Relaxed surfaces of NaIn13Ni6 (I-4m2)

Miller indices refer to the conventional cell with roughly a = 9.2 Å, c = 9.2 Å. A slab's termination, or an adsorbate's site, needn't be the most stable one. Unless it was free, the lattice is the bulk crystal's, which may come from another functional.

A (112) slab (26 In, 2 Na and 12 Ni atoms), relaxed in RPBE with the first 18 atoms held:
40
Lattice="8.175 0 0 0 13.2092 0 0 0 21.6661" pbc="T T F"
Ni 7.292 0.991 9.845
In 4.561 9.937 9.925
In 1.838 1.169 10.089
In 1.789 5.436 10.054
Ni 7.135 5.614 10.061
Ni 1.702 9.907 10.223
In 7.753 8.229 10.29
In 7.699 11.584 10.364
Na 4.993 0 11.315
In 3.537 3.272 11.329
In 6.45 3.272 11.302
In 4.993 6.605 11.315
In 2.234 8.229 12.341
In 2.288 11.584 12.267
Ni 0.109 9.907 12.407
In 8.149 1.169 12.542
In 0.023 5.436 12.577
Ni 2.852 5.614 12.57
Na 8.043 6.596 7.297
In 6.292 9.771 7.499
In 1.134 9.892 7.538
In 8.068 12.99 7.466
In 4.995 4.936 8.424
In 3.024 7.708 8.428
In 3.059 12.142 8.397
In 5.001 1.653 8.502
In 0.018 3.312 8.666
Ni 5.744 12.199 8.665
Ni 2.907 3.306 8.782
Ni 5.611 7.546 8.938
Ni 2.708 1.029 12.791
In 6.798 8.187 13.609
In 6.706 11.624 13.586
Ni 4.311 7.366 13.696
Ni 7.164 3.297 13.842
Ni 4.184 12.419 13.873
In 1.816 3.333 13.963
In 5.053 1.68 14.134
In 5.061 4.898 14.226
In 4.122 9.875 14.364

A (112) slab (26 In, 2 Na and 12 Ni atoms), relaxed in RPBE with the first 20 atoms held:
40
Lattice="8.175 0 0 0 13.2092 0 0 0 21.6661" pbc="T T F"
Na 8.043 6.596 6.047
In 6.292 9.771 6.249
In 8.068 12.99 6.216
In 1.134 9.892 6.288
In 3.059 12.142 7.147
In 4.995 4.936 7.174
In 3.024 7.708 7.178
In 5.001 1.653 7.252
In 0.018 3.312 7.416
Ni 5.744 12.199 7.415
Ni 2.907 3.306 7.532
Ni 5.611 7.546 7.688
Ni 7.292 0.991 8.595
In 4.561 9.937 8.675
In 1.838 1.169 8.839
In 1.789 5.436 8.804
Ni 7.135 5.614 8.811
In 7.753 8.229 9.04
Ni 1.702 9.907 8.973
In 7.699 11.584 9.114
In 6.527 3.235 9.946
In 4.881 6.559 10.005
Na 4.877 13.154 9.983
In 3.53 3.259 10.195
Ni 0.157 9.91 11.026
In 2.066 8.126 11.22
In 2.145 11.664 11.168
In 8.164 1.015 11.396
In 0.017 5.507 11.414
Ni 2.819 5.554 11.43
Ni 2.719 1.037 11.592
In 6.766 8.225 12.258
In 6.693 11.557 12.285
Ni 4.296 7.351 12.407
Ni 7.157 3.266 12.526
Ni 4.199 12.401 12.616
In 1.737 3.301 12.728
In 5.089 1.65 12.846
In 5.097 4.891 12.943
In 4.078 9.856 13.039

A (112) slab (26 In, 2 Na and 12 Ni atoms), relaxed in RPBE with the first 20 atoms held:
40
Lattice="8.175 0 0 0 13.2092 0 0 0 21.6661" pbc="T T F"
In 4.122 9.875 6.053
In 5.061 4.898 6.19
In 5.053 1.68 6.282
In 1.816 3.333 6.453
Ni 4.184 12.419 6.544
Ni 7.164 3.297 6.574
Ni 4.311 7.366 6.72
In 6.798 8.187 6.808
In 6.706 11.624 6.83
Ni 2.708 1.029 7.625
In 0.023 5.436 7.839
Ni 2.852 5.614 7.846
In 8.149 1.169 7.874
Ni 0.109 9.907 8.009
In 2.234 8.229 8.075
In 2.288 11.584 8.149
Na 4.993 0 9.101
In 3.537 3.272 9.087
In 6.45 3.272 9.114
In 4.993 6.605 9.101
In 4.937 9.845 9.441
In 7.768 11.612 10.048
In 7.916 8.189 10.17
Ni 1.746 9.961 10.154
In 1.868 1.075 10.378
In 1.822 5.543 10.442
Ni 7.146 5.6 10.446
Ni 7.296 1.046 10.682
Ni 5.679 7.523 11.418
Ni 2.877 3.332 11.628
In 3.14 8.126 11.645
In 3.277 11.738 11.589
In 0.067 3.35 11.698
Ni 5.86 12.381 11.744
In 4.921 1.674 11.925
In 4.926 4.989 12.008
In 5.919 9.88 12.551
In 0.924 9.996 12.932
In 0.019 13.04 12.955
Na 8.004 6.675 13.167

A (112) slab with O added as an adsorbate (26 In, 2 Na, 12 Ni and 1 O atoms), relaxed in RPBE with the first 20 atoms held:
41
Lattice="8.175 0 0 0 13.2092 0 0 0 21.6661" pbc="T T F"
In 4.122 9.875 6.053
In 5.061 4.898 6.19
In 5.053 1.68 6.282
In 1.816 3.333 6.453
Ni 4.184 12.419 6.544
Ni 7.164 3.297 6.574
Ni 4.311 7.366 6.72
In 6.798 8.187 6.808
In 6.706 11.624 6.83
Ni 2.708 1.029 7.625
In 0.023 5.436 7.839
Ni 2.852 5.614 7.846
In 8.149 1.169 7.874
Ni 0.109 9.907 8.009
In 2.234 8.229 8.075
In 2.288 11.584 8.149
Na 4.993 0 9.101
In 3.537 3.272 9.087
In 6.45 3.272 9.114
In 4.993 6.605 9.101
In 4.938 9.827 9.475
In 7.763 11.643 10.033
In 7.918 8.184 10.194
Ni 1.751 9.936 10.161
In 1.856 1.077 10.422
In 1.817 5.564 10.392
Ni 7.138 5.621 10.467
Ni 7.3 1.023 10.741
Ni 5.665 7.563 11.419
In 3.278 11.702 11.543
Ni 2.85 3.384 11.625
In 0.053 3.376 11.673
Ni 5.794 12.426 11.696
In 4.887 1.722 11.9
In 3.145 8.07 11.884
In 4.921 5.024 12.014
In 5.949 9.94 12.553
In 0.889 10.12 12.929
In 8.013 13.064 13.119
Na 0.065 6.697 13.27
O 1.718 8.239 13.448

A (112) slab with O added as an adsorbate (26 In, 2 Na, 12 Ni and 1 O atoms), relaxed in RPBE with the first 20 atoms held:
41
Lattice="8.175 0 0 0 13.2092 0 0 0 21.6661" pbc="T T F"
In 4.122 9.875 6.053
In 5.061 4.898 6.19
In 5.053 1.68 6.282
In 1.816 3.333 6.453
Ni 4.184 12.419 6.544
Ni 7.164 3.297 6.574
Ni 4.311 7.366 6.72
In 6.798 8.187 6.808
In 6.706 11.624 6.83
Ni 2.708 1.029 7.625
In 0.023 5.436 7.839
Ni 2.852 5.614 7.846
In 8.149 1.169 7.874
Ni 0.109 9.907 8.009
In 2.234 8.229 8.075
In 2.288 11.584 8.149
Na 4.993 0 9.101
In 3.537 3.272 9.087
In 6.45 3.272 9.114
In 4.993 6.605 9.101
In 4.925 9.867 9.441
In 7.765 11.604 10.032
In 7.94 8.224 10.219
Ni 1.785 9.977 10.16
In 1.875 1.071 10.407
In 1.812 5.631 10.402
Ni 7.18 5.635 10.374
Ni 7.355 1.021 10.758
Ni 5.738 7.501 11.43
In 3.285 11.73 11.648
In 3.213 8.131 11.675
Ni 5.855 12.362 11.734
In 7.964 3.327 11.764
Ni 3.026 3.41 11.792
In 4.93 1.634 11.857
In 5.114 4.991 12.051
O 1.561 4.398 12.428
In 5.954 9.871 12.528
In 0.946 9.887 12.96
In 0.058 12.911 12.952
Na 0.378 6.339 13.191

A (112) slab with CO added as an adsorbate (1 C, 26 In, 2 Na, 12 Ni and 1 O atoms), relaxed in RPBE with the first 20 atoms held:
42
Lattice="8.175 0 0 0 13.2092 0 0 0 21.6661" pbc="T T F"
In 4.122 9.875 6.053
In 5.061 4.898 6.19
In 5.053 1.68 6.282
In 1.816 3.333 6.453
Ni 4.184 12.419 6.544
Ni 7.164 3.297 6.574
Ni 4.311 7.366 6.72
In 6.798 8.187 6.808
In 6.706 11.624 6.83
Ni 2.708 1.029 7.625
In 0.023 5.436 7.839
Ni 2.852 5.614 7.846
In 8.149 1.169 7.874
Ni 0.109 9.907 8.009
In 2.234 8.229 8.075
In 2.288 11.584 8.149
Na 4.993 0 9.101
In 3.537 3.272 9.087
In 6.45 3.272 9.114
In 4.993 6.605 9.101
In 4.918 9.849 9.469
In 7.76 11.6 10.035
In 7.932 8.188 10.167
Ni 1.767 9.964 10.153
In 1.885 1.055 10.373
In 1.862 5.552 10.429
Ni 7.186 5.609 10.444
Ni 7.332 1.032 10.713
Ni 5.702 7.544 11.402
In 0.056 3.364 11.589
In 3.272 11.746 11.634
In 3.165 8.114 11.663
Ni 5.861 12.365 11.737
In 4.943 1.65 11.845
Ni 2.866 3.327 11.869
In 4.944 5.027 11.941
In 5.946 9.882 12.547
In 0.934 9.938 12.921
In 0.043 12.962 12.946
Na 7.999 6.692 13.176
C 2.484 3.241 13.593
O 2.298 3.226 14.747

A (112) slab with CO added as an adsorbate (1 C, 26 In, 2 Na, 12 Ni and 1 O atoms), relaxed in RPBE with the first 20 atoms held:
42
Lattice="8.175 0 0 0 13.2092 0 0 0 21.6661" pbc="T T F"
Na 8.043 6.596 6.047
In 6.292 9.771 6.249
In 8.068 12.99 6.216
In 1.134 9.892 6.288
In 3.059 12.142 7.147
In 4.995 4.936 7.174
In 3.024 7.708 7.178
In 5.001 1.653 7.252
In 0.018 3.312 7.416
Ni 5.744 12.199 7.415
Ni 2.907 3.306 7.532
Ni 5.611 7.546 7.688
Ni 7.292 0.991 8.595
In 4.561 9.937 8.675
In 1.838 1.169 8.839
In 1.789 5.436 8.804
Ni 7.135 5.614 8.811
In 7.753 8.229 9.04
Ni 1.702 9.907 8.973
In 7.699 11.584 9.114
In 6.517 3.246 9.94
Na 4.874 0.003 10.008
In 4.878 6.579 10.003
In 3.533 3.23 10.252
Ni 0.166 9.934 11.037
In 2.259 11.613 10.992
In 2.053 8.144 11.278
In 0.01 1.039 11.404
In 0.007 5.557 11.369
Ni 2.827 5.576 11.413
Ni 2.67 0.994 11.998
In 6.75 8.277 12.251
In 6.708 11.576 12.274
Ni 4.301 7.376 12.403
Ni 7.187 3.356 12.516
In 1.715 3.422 12.732
Ni 4.14 12.418 12.735
In 5.267 1.652 12.812
In 5.08 4.916 12.941
In 4.087 9.853 13.095
C 2.702 0.054 13.64
O 2.19 13.207 14.706

A (111) slab (39 In, 3 Na and 18 Ni atoms), relaxed in RPBE with the first 22 atoms held:
60
Lattice="13.2092 0 0 6.6046 11.6817 0 0 0 22.8049" pbc="T T F"
In 3.332 4.158 9.947
In 9.937 0.296 10.134
Ni 7.595 1.557 10.782
Ni 16.511 9.182 10.805
Ni 12.219 1.776 10.933
In 9.877 5.591 10.93
In 12.04 9.321 10.936
In 7.773 9.355 10.886
In 1.625 1.27 11.355
In 4.98 1.346 11.407
Na 6.605 4.213 11.402
In 13.209 4.213 11.402
In 4.98 7.081 11.398
In 14.834 7.157 11.45
In 9.877 2.836 11.875
Ni 12.219 6.651 11.872
In 14.378 10.754 11.918
In 18.645 10.788 11.869
Ni 7.595 6.87 12.023
Ni 9.907 10.926 12
In 9.937 8.131 12.671
In 3.332 4.269 12.858
In 9.913 7.918 7.374
In 5.266 5.262 8.083
In 3.146 1.756 8.238
In 14.525 5.372 8.221
Ni 9.873 5.306 8.337
Ni 7.719 9.12 8.281
Ni 12.198 9.348 8.317
Na 13.176 0.214 8.391
In 6.411 0.155 8.641
In 5.101 8.851 8.621
In 8.18 3.292 8.738
In 11.545 3.289 8.68
In 14.777 8.904 8.661
In 9.879 10.554 8.975
Ni 5.58 2.651 9.138
In 12.08 6.752 9.069
In 7.667 6.664 9.172
Ni 14.143 2.897 9.337
Ni 16.531 6.919 9.296
Ni 3.322 1.508 13.509
Ni 14.143 5.53 13.468
In 7.667 1.763 13.633
In 12.08 1.675 13.736
Ni 5.58 5.776 13.667
In 16.484 9.555 13.83
In 8.18 5.135 14.067
In 11.545 5.138 14.125
In 8.172 11.204 14.144
In 6.411 8.272 14.164
In 11.705 11.258 14.184
Na 13.176 8.213 14.414
Ni 9.873 3.121 14.468
Ni 18.802 10.761 14.488
Ni 14.323 10.989 14.524
In 14.525 3.055 14.584
In 16.356 6.671 14.567
In 5.266 3.165 14.722
In 9.913 0.509 15.431

A (111) slab with O added as an adsorbate (39 In, 3 Na, 18 Ni and 1 O atoms), relaxed in RPBE with the first 37 atoms held:
61
Lattice="13.2092 0 0 6.6046 11.6817 0 0 0 22.8049" pbc="T T F"
In 9.913 7.918 6.124
In 5.266 5.262 6.833
In 3.146 1.756 6.988
In 14.525 5.372 6.971
Ni 7.719 9.12 7.031
Na 13.176 0.214 7.141
Ni 9.873 5.306 7.087
Ni 12.198 9.348 7.067
In 6.411 0.155 7.391
In 11.545 3.289 7.43
In 5.101 8.851 7.371
In 14.777 8.904 7.411
In 8.18 3.292 7.488
In 9.879 10.554 7.725
In 12.08 6.752 7.819
Ni 5.58 2.651 7.888
In 7.667 6.664 7.922
Ni 16.531 6.919 8.046
Ni 14.143 2.897 8.087
In 3.332 4.158 8.697
In 9.937 0.296 8.884
Ni 7.595 1.557 9.532
Ni 16.511 9.182 9.555
In 7.773 9.355 9.636
Ni 12.219 1.776 9.683
In 9.877 5.591 9.68
In 12.04 9.321 9.686
In 1.625 1.27 10.105
In 4.98 7.081 10.148
In 4.98 1.346 10.157
Na 6.605 4.213 10.152
In 13.209 4.213 10.152
In 14.834 7.157 10.2
In 9.877 2.836 10.625
Ni 12.219 6.651 10.622
In 18.645 10.788 10.619
In 14.378 10.754 10.668
Ni 9.928 10.884 10.8
Ni 7.583 6.897 10.933
In 3.404 4.316 11.522
In 9.919 8.141 11.63
Ni 14.152 5.536 12.209
Ni 3.321 1.55 12.267
In 7.681 1.681 12.385
Ni 5.608 5.792 12.434
In 12.123 1.715 12.466
In 16.489 9.528 12.505
In 8.185 5.1 12.879
In 11.539 5.127 12.883
In 8.107 11.222 12.905
In 6.391 8.288 12.977
In 11.387 11.315 13.1
Ni 9.876 3.096 13.221
In 14.578 3.101 13.297
In 16.371 6.651 13.325
Ni 18.765 10.77 13.251
Ni 14.306 10.87 13.334
In 5.317 3.193 13.427
Na 13.117 8.07 13.501
In 9.932 0.469 14.073
O 12.799 10.213 14.133

A (111) slab with O added as an adsorbate (39 In, 3 Na, 18 Ni and 1 O atoms), relaxed in RPBE with the first 37 atoms held:
61
Lattice="13.2092 0 0 6.6046 11.6817 0 0 0 22.8049" pbc="T T F"
In 9.913 7.918 6.124
In 5.266 5.262 6.833
In 3.146 1.756 6.988
In 14.525 5.372 6.971
Ni 7.719 9.12 7.031
Na 13.176 0.214 7.141
Ni 9.873 5.306 7.087
Ni 12.198 9.348 7.067
In 6.411 0.155 7.391
In 11.545 3.289 7.43
In 5.101 8.851 7.371
In 14.777 8.904 7.411
In 8.18 3.292 7.488
In 9.879 10.554 7.725
In 12.08 6.752 7.819
Ni 5.58 2.651 7.888
In 7.667 6.664 7.922
Ni 16.531 6.919 8.046
Ni 14.143 2.897 8.087
In 3.332 4.158 8.697
In 9.937 0.296 8.884
Ni 7.595 1.557 9.532
Ni 16.511 9.182 9.555
In 7.773 9.355 9.636
Ni 12.219 1.776 9.683
In 9.877 5.591 9.68
In 12.04 9.321 9.686
In 1.625 1.27 10.105
In 4.98 7.081 10.148
In 4.98 1.346 10.157
Na 6.605 4.213 10.152
In 13.209 4.213 10.152
In 14.834 7.157 10.2
In 9.877 2.836 10.625
Ni 12.219 6.651 10.622
In 18.645 10.788 10.619
In 14.378 10.754 10.668
Ni 9.955 10.9 10.804
Ni 7.6 6.887 10.926
In 3.452 4.29 11.515
In 9.754 8.29 11.696
Ni 14.253 5.454 12.205
Ni 3.349 1.481 12.254
In 7.703 1.784 12.419
Ni 5.622 5.782 12.423
O 11.462 7.197 12.41
In 12.116 1.647 12.458
In 16.495 9.548 12.597
In 8.206 5.077 12.85
In 8.188 11.197 12.931
In 6.392 8.268 12.978
In 11.762 11.319 12.976
In 11.682 5.068 13.084
Ni 9.934 3.112 13.228
In 14.62 3.028 13.291
In 16.401 6.639 13.322
Na 13.295 8.22 13.276
Ni 18.815 10.748 13.259
Ni 14.365 11.002 13.274
In 5.276 3.166 13.482
In 9.959 0.518 14.191

A (111) slab (39 In, 3 Na and 18 Ni atoms), relaxed in RPBE with the first 37 atoms held:
60
Lattice="13.2092 0 0 6.6046 11.6817 0 0 0 22.8049" pbc="T T F"
In 9.913 7.918 6.124
In 5.266 5.262 6.833
In 3.146 1.756 6.988
In 14.525 5.372 6.971
Ni 7.719 9.12 7.031
Na 13.176 0.214 7.141
Ni 9.873 5.306 7.087
Ni 12.198 9.348 7.067
In 6.411 0.155 7.391
In 11.545 3.289 7.43
In 5.101 8.851 7.371
In 14.777 8.904 7.411
In 8.18 3.292 7.488
In 9.879 10.554 7.725
In 12.08 6.752 7.819
Ni 5.58 2.651 7.888
In 7.667 6.664 7.922
Ni 16.531 6.919 8.046
Ni 14.143 2.897 8.087
In 3.332 4.158 8.697
In 9.937 0.296 8.884
Ni 7.595 1.557 9.532
Ni 16.511 9.182 9.555
In 7.773 9.355 9.636
Ni 12.219 1.776 9.683
In 9.877 5.591 9.68
In 12.04 9.321 9.686
In 1.625 1.27 10.105
In 4.98 7.081 10.148
In 4.98 1.346 10.157
Na 6.605 4.213 10.152
In 13.209 4.213 10.152
In 14.834 7.157 10.2
In 9.877 2.836 10.625
Ni 12.219 6.651 10.622
In 18.645 10.788 10.619
In 14.378 10.754 10.668
Ni 9.922 10.911 10.757
Ni 7.592 6.905 10.925
In 3.406 4.35 11.51
In 9.93 8.149 11.644
Ni 14.158 5.542 12.208
Ni 3.338 1.497 12.25
In 7.662 1.787 12.391
Ni 5.604 5.803 12.438
In 12.111 1.698 12.476
In 16.484 9.561 12.589
In 8.186 5.121 12.886
In 11.557 5.15 12.89
In 8.189 11.196 12.919
In 6.393 8.292 12.979
In 11.708 11.277 12.972
Ni 9.893 3.126 13.223
Na 13.189 8.225 13.164
Ni 18.805 10.782 13.245
In 14.593 3.084 13.264
In 16.365 6.666 13.333
Ni 14.329 11.006 13.276
In 5.24 3.184 13.457
In 9.928 0.532 14.159

A (111) slab with CO added as an adsorbate (1 C, 39 In, 3 Na, 18 Ni and 1 O atoms), relaxed in RPBE with the first 37 atoms held:
62
Lattice="13.2092 0 0 6.6046 11.6817 0 0 0 22.8049" pbc="T T F"
In 9.913 7.918 6.124
In 5.266 5.262 6.833
In 3.146 1.756 6.988
In 14.525 5.372 6.971
Ni 7.719 9.12 7.031
Na 13.176 0.214 7.141
Ni 9.873 5.306 7.087
Ni 12.198 9.348 7.067
In 6.411 0.155 7.391
In 11.545 3.289 7.43
In 5.101 8.851 7.371
In 14.777 8.904 7.411
In 8.18 3.292 7.488
In 9.879 10.554 7.725
In 12.08 6.752 7.819
Ni 5.58 2.651 7.888
In 7.667 6.664 7.922
Ni 16.531 6.919 8.046
Ni 14.143 2.897 8.087
In 3.332 4.158 8.697
In 9.937 0.296 8.884
Ni 7.595 1.557 9.532
Ni 16.511 9.182 9.555
In 7.773 9.355 9.636
Ni 12.219 1.776 9.683
In 9.877 5.591 9.68
In 12.04 9.321 9.686
In 1.625 1.27 10.105
In 4.98 7.081 10.148
In 4.98 1.346 10.157
Na 6.605 4.213 10.152
In 13.209 4.213 10.152
In 14.834 7.157 10.2
In 9.877 2.836 10.625
Ni 12.219 6.651 10.622
In 18.645 10.788 10.619
In 14.378 10.754 10.668
Ni 9.918 10.901 10.777
Ni 7.594 6.896 10.926
In 3.407 4.323 11.51
In 9.926 8.138 11.634
Ni 14.166 5.531 12.207
Ni 3.332 1.504 12.253
In 7.655 1.71 12.372
Ni 5.622 5.801 12.428
In 12.158 1.715 12.472
In 16.481 9.509 12.514
In 8.194 5.101 12.878
In 11.558 5.138 12.882
In 8.17 11.213 12.915
In 11.71 11.286 12.892
In 6.405 8.298 12.966
Ni 9.897 3.11 13.21
Na 13.188 8.184 13.175
Ni 18.78 10.775 13.236
In 14.616 3.101 13.309
In 16.39 6.638 13.327
In 5.284 3.176 13.428
Ni 14.267 10.891 13.493
In 9.939 0.504 14.028
C 14.052 10.267 15.126
O 13.907 9.889 16.223
